Cubic Fr2AgAsCl6 from first principles

The starting structure is a guess, made by putting other elements into another crystal's structure, with its cell estimated from like compounds, by learned potentials and a fit to DFT's volumes.

Method
The geometry is from r2SCAN (our DFT code, 500 eV cutoff) under symmetry constraints. Single-point runs followed with the hybrid HSE06 (our DFT code). Values from PBEsol (our DFT code) follow a separate relaxation.

Computing times, on virtual CPUs of a shared AMD EPYC server
Method | k-points | One run
r2SCAN (our DFT code) | 4×4×4 | 35 s on 1 CPU
PBEsol (our DFT code) | 4×4×4 | 30 s on 1 CPU
r2SCAN+rVV10 (our DFT code) | 4×4×4 | 17 s on 1 CPU
MS-B86bl (VASP) | 4×4×4 | not given
HSE06 (our DFT code) | 2×2×2 | 54 s on 1 CPU
DD-RSH-CAM (VASP) | 2×2×2 | not given
One run is the wall time to compute the 10-atom cell from scratch, at fixed geometry with those k-points, plus any analysis of its bands, orbitals and charges, which differs between methods. One run of DD-RSH-CAM (VASP) leaves out the run for its permittivity.

Structure
The crystal is cubic (Fm-3m). Its primitive cell in POSCAR format:
Fr2AgAsCl6
1.0
-3.7143 -3.7143 5.2528
-3.7143 3.7143 5.2528
-7.4286 0 0
Cl As Ag Fr
6 1 1 2
Direct
0.7401 0.2599 0.2599
0.2599 0.7401 0.7401
0.2599 0.7401 0.2599
0.7401 0.2599 0.7401
0.2599 0.2599 0.7401
0.7401 0.7401 0.2599
0.5 0.5 0.5
0 0 0
0.25 0.25 0.25
0.75 0.75 0.75

Ag has 6 Cl at 2.73 Å; As has 6 Cl at 2.52 Å.

Properties
Band gap (eV): r2SCAN gives 1.54, HSE06 gives 2.19, PBEsol gives 1.06
Formation energy (eV/atom): r2SCAN gives −1.403, PBEsol gives −1.249
Volume per atom (Å³): r2SCAN gives 28.99, PBEsol gives 27.70
Mean static permittivity: r2SCAN gives 15.3, PBEsol gives 14.0
Bulk modulus (GPa): PBEsol gives 33
Harmonic-mean electron mass (m_e): r2SCAN gives 0.349, PBEsol gives 0.332

In r2SCAN the gap is indirect; the valence edge is mainly Cl p and Ag d; the conduction edge is mainly As p and Ag s. The hybrid DD-RSH-CAM in the program VASP disagrees on the band gap, giving 3.04 eV.

Stability
At 0 K, r2SCAN finds no imaginary vibration at the zone centre.